Relaxed structures from a DFT study of Co(acac)2 adsorbed on Si-terminated CoSi2(111)

They can include metastable forms and reference structures, such as a clean host or a free molecule. Learned potentials proposed many of the starting structures, and made any amorphous part.

A slab (C10Co49H14O4Si96), relaxed in rev-vdW-DF2 with the first 72 atoms held:
173
Lattice="13.1029 0 0 -6.5515 11.3475 0 0 0 30" pbc="T T F"
Si 4.368 0 6
Si 10.919 0 6
Si 1.092 1.891 6
Si 7.643 1.891 6
Si -2.184 3.783 6
Si 4.368 3.783 6
Si 1.092 5.674 6
Si 7.643 5.674 6
Si -2.184 7.565 6
Si 4.368 7.565 6
Si -5.46 9.456 6
Si 1.092 9.456 6
Co 2.184 0 6.772
Co 8.735 0 6.772
Co -1.092 1.891 6.772
Co 5.46 1.891 6.772
Co 2.184 3.783 6.772
Co 8.735 3.783 6.772
Co -1.092 5.674 6.772
Co 5.459 5.674 6.772
Co -4.368 7.565 6.772
Co 2.184 7.565 6.772
Co -1.092 9.456 6.772
Co 5.459 9.456 6.772
Si 0 0 7.544
Si 6.551 0 7.544
Si 3.276 1.891 7.544
Si 9.827 1.891 7.544
Si 0 3.783 7.544
Si 6.551 3.783 7.544
Si -3.276 5.674 7.544
Si 3.276 5.674 7.544
Si 0 7.565 7.544
Si 6.551 7.565 7.544
Si -3.276 9.456 7.544
Si 3.276 9.456 7.544
Si 2.184 0 9.088
Si 8.735 0 9.088
Si -1.092 1.891 9.088
Si 5.46 1.891 9.088
Si 2.184 3.783 9.088
Si 8.735 3.783 9.088
Si -1.092 5.674 9.088
Si 5.459 5.674 9.088
Si -4.368 7.565 9.088
Si 2.184 7.565 9.088
Si -1.092 9.456 9.088
Si 5.459 9.456 9.088
Co 0 0 9.861
Co 6.551 0 9.861
Co 3.276 1.891 9.861
Co 9.827 1.891 9.861
Co 0 3.783 9.861
Co 6.551 3.783 9.861
Co -3.276 5.674 9.861
Co 3.276 5.674 9.861
Co 0 7.565 9.861
Co 6.551 7.565 9.861
Co -3.276 9.456 9.861
Co 3.276 9.456 9.861
Si 4.368 0 10.633
Si 10.919 0 10.633
Si 1.092 1.891 10.633
Si 7.643 1.891 10.633
Si -2.184 3.783 10.633
Si 4.368 3.783 10.633
Si 1.092 5.674 10.633
Si 7.643 5.674 10.633
Si -2.184 7.565 10.633
Si 4.368 7.565 10.633
Si -5.46 9.456 10.633
Si 1.092 9.456 10.633
Si 0.006 0.009 12.185
Si 6.54 0.003 12.187
Si 3.279 1.896 12.175
Si 9.812 1.889 12.186
Si 0.01 3.774 12.187
Si 6.534 3.778 12.181
Si 3.282 5.656 12.181
Si 9.826 5.673 12.184
Si 0.007 7.551 12.186
Si 6.551 7.562 12.182
Si -3.27 9.465 12.185
Si 3.277 9.454 12.184
Co 10.919 0.003 12.934
Co 7.625 1.889 12.949
Co -2.182 3.778 12.922
Co 1.101 5.656 12.949
Co 7.638 5.673 12.935
Co -2.179 7.565 12.933
Co 4.371 7.559 12.936
Co -5.459 9.457 12.922
Co 1.089 9.454 12.922
Co 4.365 0.011 12.957
Co 1.104 1.894 12.957
Co 4.363 3.772 12.985
Si 2.185 0.001 13.717
Si -1.091 1.892 13.709
Si 8.725 3.781 13.688
Si -1.092 5.667 13.703
Si 5.459 5.671 13.717
Si -4.367 7.569 13.702
Si 2.189 7.554 13.689
Si -1.09 9.457 13.708
Si 5.464 9.458 13.703
Si 2.18 11.343 13.704
Si 5.453 1.889 13.769
Si 2.187 3.776 13.77
Si 10.906 3.776 15.223
Si 7.663 5.688 15.243
Si -2.184 7.564 15.245
Si 4.373 7.587 15.244
Si 1.096 9.44 15.223
Si -5.458 9.456 15.226
Si 4.369 11.345 15.246
Si 4.373 0.009 15.275
Si 1.1 1.9 15.275
Si 7.63 1.88 15.269
Si 4.366 3.777 15.289
Si 1.091 5.656 15.269
Co 12.008 1.886 16.013
Co 8.732 3.774 15.981
Co -1.101 5.672 16.004
Co 5.477 5.698 16.011
Co -4.365 7.568 16.008
Co 2.181 7.557 15.983
Co -1.092 9.449 16.012
Co 5.463 9.458 16.008
Co -4.38 11.324 16.021
Co 2.189 11.337 16.005
Co 5.452 1.905 16.16
Co 2.203 3.784 16.162
Si -0.058 3.78 16.621
Si 0.029 11.295 16.62
Si 9.825 1.895 16.692
Si 6.601 3.812 16.687
Si 3.281 5.73 16.688
Si 9.821 5.658 16.675
Si 0.008 7.564 16.692
Si 6.571 7.595 16.672
Si -3.274 9.445 16.694
Si 3.268 9.442 16.677
Si 6.543 11.342 16.694
Si 3.217 1.788 16.789
C 5.197 2.512 18.162
C 2.858 3.871 18.162
O 6.001 3.769 18.318
O 3.554 5.194 18.319
C 3.711 2.647 18.454
Co 5.417 5.579 18.639
H 6.884 1.407 18.992
H 1.063 4.793 18.988
H 5.304 0.579 19.148
C 5.811 1.556 19.178
H 1.125 3.01 19.15
C 1.723 3.934 19.177
O 7.142 5.818 19.222
H -3.439 7.137 19.249
O 4.779 7.198 19.226
H 4.689 10.039 19.249
H 3.457 2.209 19.433
C 7.614 6.89 19.764
C 5.484 8.135 19.767
C 6.863 8.049 19.996
C 9.068 6.834 20.13
C 4.724 9.376 20.132
H 5.691 1.982 20.191
H 2.152 4.044 20.191
H 9.355 5.807 20.389
H 7.364 8.905 20.448
H 3.69 9.121 20.399
H -3.797 7.516 20.956
H 5.207 9.922 20.953

A slab (C10Co49H14O4Si96, net moment 2 μB), relaxed in rev-vdW-DF2 with the first 72 atoms held:
173
Lattice="13.1029 0 0 -6.5515 11.3475 0 0 0 30" pbc="T T F"
Si 4.368 0 6
Si 10.919 0 6
Si 1.092 1.891 6
Si 7.643 1.891 6
Si -2.184 3.783 6
Si 4.368 3.783 6
Si 1.092 5.674 6
Si 7.643 5.674 6
Si -2.184 7.565 6
Si 4.368 7.565 6
Si -5.46 9.456 6
Si 1.092 9.456 6
Co 2.184 0 6.772
Co 8.735 0 6.772
Co -1.092 1.891 6.772
Co 5.46 1.891 6.772
Co 2.184 3.783 6.772
Co 8.735 3.783 6.772
Co -1.092 5.674 6.772
Co 5.459 5.674 6.772
Co -4.368 7.565 6.772
Co 2.184 7.565 6.772
Co -1.092 9.456 6.772
Co 5.459 9.456 6.772
Si 0 0 7.544
Si 6.551 0 7.544
Si 3.276 1.891 7.544
Si 9.827 1.891 7.544
Si 0 3.783 7.544
Si 6.551 3.783 7.544
Si -3.276 5.674 7.544
Si 3.276 5.674 7.544
Si 0 7.565 7.544
Si 6.551 7.565 7.544
Si -3.276 9.456 7.544
Si 3.276 9.456 7.544
Si 2.184 0 9.088
Si 8.735 0 9.088
Si -1.092 1.891 9.088
Si 5.46 1.891 9.088
Si 2.184 3.783 9.088
Si 8.735 3.783 9.088
Si -1.092 5.674 9.088
Si 5.459 5.674 9.088
Si -4.368 7.565 9.088
Si 2.184 7.565 9.088
Si -1.092 9.456 9.088
Si 5.459 9.456 9.088
Co 0 0 9.861
Co 6.551 0 9.861
Co 3.276 1.891 9.861
Co 9.827 1.891 9.861
Co 0 3.783 9.861
Co 6.551 3.783 9.861
Co -3.276 5.674 9.861
Co 3.276 5.674 9.861
Co 0 7.565 9.861
Co 6.551 7.565 9.861
Co -3.276 9.456 9.861
Co 3.276 9.456 9.861
Si 4.368 0 10.633
Si 10.919 0 10.633
Si 1.092 1.891 10.633
Si 7.643 1.891 10.633
Si -2.184 3.783 10.633
Si 4.368 3.783 10.633
Si 1.092 5.674 10.633
Si 7.643 5.674 10.633
Si -2.184 7.565 10.633
Si 4.368 7.565 10.633
Si -5.46 9.456 10.633
Si 1.092 9.456 10.633
Si 6.548 0.001 12.186
Si 3.274 1.888 12.182
Si 9.827 1.886 12.187
Si -0.006 3.78 12.18
Si 6.553 3.778 12.185
Si -3.275 5.674 12.184
Si 3.284 5.687 12.181
Si -0.004 7.564 12.178
Si 6.554 7.569 12.173
Si -3.291 9.455 12.191
Si 3.279 9.457 12.179
Si 6.545 11.336 12.186
Co 4.364 -0.001 12.938
Co 1.088 1.886 12.925
Co 7.642 1.888 12.946
Co 4.366 3.781 12.936
Co 10.915 3.784 12.938
Co 1.088 5.669 12.934
Co 7.648 5.673 12.935
Co -2.187 7.565 12.937
Co 1.089 9.459 12.94
Co 4.386 7.583 12.968
Co 7.629 9.451 12.966
Co 4.367 11.345 12.95
Si -1.091 1.896 13.709
Si 5.46 1.885 13.719
Si 2.186 3.784 13.689
Si 8.738 3.776 13.715
Si -1.091 5.68 13.713
Si 5.462 5.673 13.677
Si 2.182 7.565 13.666
Si 8.727 7.562 13.711
Si -1.097 9.449 13.704
Si -4.371 11.345 13.714
Si 2.185 11.338 13.717
Si 5.455 9.469 13.775
Si 1.101 1.904 15.224
Si 7.664 5.648 15.244
Si 10.912 0.03 15.263
Si 7.647 1.882 15.264
Si -2.186 3.8 15.253
Si 4.379 3.756 15.251
Si 1.08 5.657 15.253
Si -2.21 7.559 15.259
Si 4.399 7.603 15.285
Si 1.067 9.441 15.264
Si 7.593 9.456 15.296
Si -2.181 11.34 15.252
Co 5.471 5.66 15.946
Co 2.179 7.548 15.933
Co 2.188 0 16.014
Co -1.09 1.917 16.012
Co 5.468 1.867 16.029
Co 2.191 3.767 15.981
Co 8.741 3.77 16.023
Co -1.096 5.695 16.016
Co 8.697 7.56 16.009
Co -1.107 9.432 16.001
Co 2.189 11.326 16.024
Co 5.413 9.548 16.189
Si 0.044 0.086 16.641
Si 3.277 1.891 16.704
Si 9.827 1.888 16.695
Si 0.009 3.801 16.689
Si 6.547 3.78 16.68
Si 3.285 5.657 16.651
Si 9.819 5.68 16.699
Si 6.533 7.524 16.726
Si 3.198 9.414 16.718
Si -3.288 9.452 16.666
Si 0 11.312 16.701
Si 0.037 7.57 16.767
C 4.997 9.285 18.235
O 3.551 8.895 18.335
Co 2.767 6.992 18.442
O 0.471 7.492 18.512
C 5.973 8.167 18.56
H -2.278 7.679 18.8
H 6.924 8.608 18.9
H 4.495 11.296 18.904
C 5.123 10.445 19.21
H 7.616 6.185 19.342
H 6.166 10.792 19.288
O 2.092 5.391 19.41
C 5.622 7 19.362
O 4.465 6.532 19.455
C -0.358 7.073 19.49
C -1.612 7.854 19.666
H -1.396 8.933 19.684
H 0.542 3.038 19.949
C 6.754 6.26 20.026
C 1.057 5.096 20.059
C -0.081 5.956 20.228
H 4.788 10.112 20.21
H 6.426 5.258 20.325
H -2.143 7.557 20.579
C 1.012 3.724 20.677
H 2.031 3.365 20.867
H 7.09 6.817 20.917
H -0.822 5.659 20.97
H 0.411 3.7 21.596

A slab (C10Co49H14O4Si96, net moment 0.7 μB), relaxed in rev-vdW-DF2 with the first 72 atoms held:
173
Lattice="13.1029 0 0 -6.5515 11.3475 0 0 0 30" pbc="T T F"
Si 4.368 0 6
Si 10.919 0 6
Si 1.092 1.891 6
Si 7.643 1.891 6
Si -2.184 3.783 6
Si 4.368 3.783 6
Si 1.092 5.674 6
Si 7.643 5.674 6
Si -2.184 7.565 6
Si 4.368 7.565 6
Si -5.46 9.456 6
Si 1.092 9.456 6
Co 2.184 0 6.772
Co 8.735 0 6.772
Co -1.092 1.891 6.772
Co 5.46 1.891 6.772
Co 2.184 3.783 6.772
Co 8.735 3.783 6.772
Co -1.092 5.674 6.772
Co 5.459 5.674 6.772
Co -4.368 7.565 6.772
Co 2.184 7.565 6.772
Co -1.092 9.456 6.772
Co 5.459 9.456 6.772
Si 0 0 7.544
Si 6.551 0 7.544
Si 3.276 1.891 7.544
Si 9.827 1.891 7.544
Si 0 3.783 7.544
Si 6.551 3.783 7.544
Si -3.276 5.674 7.544
Si 3.276 5.674 7.544
Si 0 7.565 7.544
Si 6.551 7.565 7.544
Si -3.276 9.456 7.544
Si 3.276 9.456 7.544
Si 2.184 0 9.088
Si 8.735 0 9.088
Si -1.092 1.891 9.088
Si 5.46 1.891 9.088
Si 2.184 3.783 9.088
Si 8.735 3.783 9.088
Si -1.092 5.674 9.088
Si 5.459 5.674 9.088
Si -4.368 7.565 9.088
Si 2.184 7.565 9.088
Si -1.092 9.456 9.088
Si 5.459 9.456 9.088
Co 0 0 9.861
Co 6.551 0 9.861
Co 3.276 1.891 9.861
Co 9.827 1.891 9.861
Co 0 3.783 9.861
Co 6.551 3.783 9.861
Co -3.276 5.674 9.861
Co 3.276 5.674 9.861
Co 0 7.565 9.861
Co 6.551 7.565 9.861
Co -3.276 9.456 9.861
Co 3.276 9.456 9.861
Si 4.368 0 10.633
Si 10.919 0 10.633
Si 1.092 1.891 10.633
Si 7.643 1.891 10.633
Si -2.184 3.783 10.633
Si 4.368 3.783 10.633
Si 1.092 5.674 10.633
Si 7.643 5.674 10.633
Si -2.184 7.565 10.633
Si 4.368 7.565 10.633
Si -5.46 9.456 10.633
Si 1.092 9.456 10.633
Si 13.094 0.001 12.185
Si 3.276 1.884 12.182
Si 9.827 1.887 12.18
Si -0.002 3.784 12.185
Si 6.563 3.769 12.181
Si 3.274 5.676 12.181
Si 9.823 5.669 12.178
Si 6.555 7.549 12.186
Si -0.005 7.568 12.186
Si -3.281 9.449 12.184
Si 3.27 9.449 12.189
Si 0.003 11.335 12.178
Co 1.092 1.891 12.934
Co 4.369 3.787 12.926
Co 10.915 3.781 12.939
Co 1.091 5.679 12.934
Co -2.19 7.564 12.946
Co 4.371 7.556 12.936
Co 7.632 9.457 12.929
Co -2.183 11.331 12.945
Co 4.357 11.343 12.944
Co 7.658 1.875 12.954
Co 7.647 5.654 12.955
Co 1.089 9.451 12.959
Si 5.464 1.89 13.65
Si 12.004 1.888 13.702
Si 2.18 3.784 13.706
Si 8.742 3.774 13.739
Si -1.096 5.682 13.703
Si 5.467 5.661 13.715
Si 2.186 7.564 13.724
Si 8.728 7.559 13.691
Si 5.452 9.449 13.711
Si -1.087 9.459 13.731
Si -4.378 11.344 13.709
Si 2.181 11.332 13.753
Si 1.082 1.899 15.245
Si -2.168 3.822 15.243
Si 4.337 3.803 15.238
Si 1.083 5.676 15.246
Si 4.369 7.529 15.24
Si 7.635 9.465 15.24
Si 10.921 -0.001 15.25
Si 7.641 1.873 15.261
Si 7.656 5.642 15.286
Si -2.184 7.584 15.271
Si 1.091 9.458 15.284
Si -2.209 11.345 15.265
Co 5.419 1.915 15.901
Co 2.158 0.006 16.019
Co 12 1.892 16.002
Co 2.162 3.795 16.012
Co 5.468 5.64 16.024
Co -1.099 5.695 15.998
Co 2.176 7.542 16.032
Co 8.725 7.574 15.97
Co 5.457 9.448 16.012
Co -1.093 9.484 16.045
Co 8.767 3.739 16.061
Co 2.183 11.296 16.069
Si 3.261 1.907 16.647
Si 6.54 7.553 16.641
Si 6.515 0.07 16.739
Si 9.893 1.941 16.736
Si 6.58 3.724 16.728
Si -0.018 3.785 16.666
Si -3.287 5.695 16.74
Si 3.284 5.663 16.719
Si -0.013 7.573 16.7
Si 3.315 9.361 16.666
Si -3.289 9.463 16.684
Si 6.533 11.344 16.69
O 9.299 0.77 17.867
C 6.974 0.475 18.669
Co 7.906 3.156 18.692
C 8.291 1.245 18.806
C 9.72 5.841 18.841
H -2.785 6.739 19.045
H 4.214 0.095 19.056
H 0.445 10.801 19.099
O 9.756 3.497 19.202
O 7.494 5.032 19.197
C 8.307 5.982 19.244
C 5.954 1.317 19.272
O 6.185 2.564 19.349
C 10.349 4.607 19.287
H 8.318 8.139 19.301
H -0.756 5.402 19.378
C 4.67 0.774 19.798
H -0.899 3.655 19.788
C 7.869 7.29 19.836
H 6.775 7.368 19.824
C -1.375 4.641 19.873
H 3.974 1.585 20.04
C 8.877 0.989 20.198
H 9.856 1.469 20.308
H 2.453 11.248 20.34
H 4.866 0.173 20.703
H -1.452 4.907 20.942
H 8.217 7.33 20.884
H 8.206 1.363 20.987

A slab (C10Co49H14O4Si96), relaxed in rev-vdW-DF2 with the first 72 atoms held:
173
Lattice="13.1029 0 0 -6.5515 11.3475 0 0 0 30" pbc="T T F"
Si 4.368 0 6
Si 10.919 0 6
Si 1.092 1.891 6
Si 7.643 1.891 6
Si -2.184 3.783 6
Si 4.368 3.783 6
Si 1.092 5.674 6
Si 7.643 5.674 6
Si -2.184 7.565 6
Si 4.368 7.565 6
Si -5.46 9.456 6
Si 1.092 9.456 6
Co 2.184 0 6.772
Co 8.735 0 6.772
Co -1.092 1.891 6.772
Co 5.46 1.891 6.772
Co 2.184 3.783 6.772
Co 8.735 3.783 6.772
Co -1.092 5.674 6.772
Co 5.459 5.674 6.772
Co -4.368 7.565 6.772
Co 2.184 7.565 6.772
Co -1.092 9.456 6.772
Co 5.459 9.456 6.772
Si 0 0 7.544
Si 6.551 0 7.544
Si 3.276 1.891 7.544
Si 9.827 1.891 7.544
Si 0 3.783 7.544
Si 6.551 3.783 7.544
Si -3.276 5.674 7.544
Si 3.276 5.674 7.544
Si 0 7.565 7.544
Si 6.551 7.565 7.544
Si -3.276 9.456 7.544
Si 3.276 9.456 7.544
Si 2.184 0 9.088
Si 8.735 0 9.088
Si -1.092 1.891 9.088
Si 5.46 1.891 9.088
Si 2.184 3.783 9.088
Si 8.735 3.783 9.088
Si -1.092 5.674 9.088
Si 5.459 5.674 9.088
Si -4.368 7.565 9.088
Si 2.184 7.565 9.088
Si -1.092 9.456 9.088
Si 5.459 9.456 9.088
Co 0 0 9.861
Co 6.551 0 9.861
Co 3.276 1.891 9.861
Co 9.827 1.891 9.861
Co 0 3.783 9.861
Co 6.551 3.783 9.861
Co -3.276 5.674 9.861
Co 3.276 5.674 9.861
Co 0 7.565 9.861
Co 6.551 7.565 9.861
Co -3.276 9.456 9.861
Co 3.276 9.456 9.861
Si 4.368 0 10.633
Si 10.919 0 10.633
Si 1.092 1.891 10.633
Si 7.643 1.891 10.633
Si -2.184 3.783 10.633
Si 4.368 3.783 10.633
Si 1.092 5.674 10.633
Si 7.643 5.674 10.633
Si -2.184 7.565 10.633
Si 4.368 7.565 10.633
Si -5.46 9.456 10.633
Si 1.092 9.456 10.633
Si 3.277 1.888 12.178
Si 9.827 1.877 12.183
Si 0.004 3.796 12.184
Si 6.554 3.78 12.181
Si 3.281 5.695 12.189
Si 9.825 5.674 12.181
Si 0.003 7.565 12.178
Si 6.54 7.572 12.181
Si -3.283 9.453 12.186
Si 3.278 9.451 12.182
Si -6.549 11.341 12.187
Si 0.007 11.334 12.186
Co 1.097 1.899 12.923
Co 7.643 1.885 12.935
Co 4.365 3.78 12.919
Co 10.911 3.776 12.923
Co 7.643 5.677 12.935
Co -2.183 7.564 12.936
Co -2.182 11.346 12.927
Co 4.373 11.337 12.945
Co 1.103 5.691 12.959
Co 4.362 7.584 12.994
Co 1.102 9.441 12.957
Co 7.64 9.452 12.956
Si 2.187 0.002 13.706
Si -1.085 1.893 13.692
Si 5.461 1.889 13.706
Si 2.193 3.794 13.705
Si 8.733 3.776 13.706
Si -1.095 5.673 13.683
Si 5.456 5.671 13.677
Si 8.725 7.561 13.708
Si -1.095 9.45 13.692
Si 2.19 11.337 13.704
Si 2.181 7.57 13.778
Si 5.466 9.464 13.77
Si 4.374 0.004 15.236
Si 1.119 1.919 15.217
Si 7.639 1.885 15.245
Si 4.37 3.759 15.225
Si 10.897 3.77 15.23
Si 7.649 5.645 15.244
Si 10.927 0.01 15.261
Si 1.087 5.682 15.277
Si -2.199 7.553 15.255
Si 4.375 7.615 15.318
Si 1.068 9.452 15.276
Si 7.64 9.456 15.277
Co 5.445 5.662 15.945
Co 2.205 0.015 16.011
Co -1.085 1.904 15.99
Co 5.458 1.883 16.016
Co 2.197 3.791 16.014
Co 8.726 3.76 16.018
Co -1.112 5.646 15.963
Co 8.715 7.553 16.012
Co -1.109 9.449 15.98
Co 2.19 11.338 16
Co 2.153 7.581 16.123
Co 5.49 9.528 16.169
Si 0.061 0.09 16.603
Si 0.008 3.774 16.643
Si 3.28 1.906 16.717
Si 9.835 1.885 16.69
Si 6.534 3.787 16.673
Si 3.285 5.663 16.664
Si 9.811 5.661 16.673
Si -0.083 7.534 16.735
Si 6.545 7.503 16.706
Si -3.285 9.451 16.661
Si 3.261 9.491 16.718
Si 0.001 11.344 16.657
C 5.24 9.312 18.239
O 3.77 9.165 18.365
C 6.004 8.051 18.597
Co 2.72 7.665 18.802
C -0.377 7.428 18.858
H 11.593 0.007 18.981
H -1.464 7.334 18.968
H 6.988 8.298 19.021
O 1.408 8.944 19.15
O 4.199 6.578 19.223
C 5.432 6.89 19.229
C 0.167 8.719 19.237
H -1.676 9.822 19.249
C 5.574 10.424 19.229
H 6.657 10.629 19.245
H -1.277 4.892 19.253
H 7.346 5.897 19.343
O 1.64 6.246 19.348
C 0.376 6.266 19.318
H -0.222 10.77 19.719
H 0.281 4.185 19.821
H 5.93 4.887 19.804
C -0.363 5.073 19.838
C 6.368 5.892 19.85
C -0.716 9.793 19.785
H 5.266 10.107 20.244
H -0.926 9.568 20.847
H -0.665 5.273 20.881
H 6.531 6.155 20.909
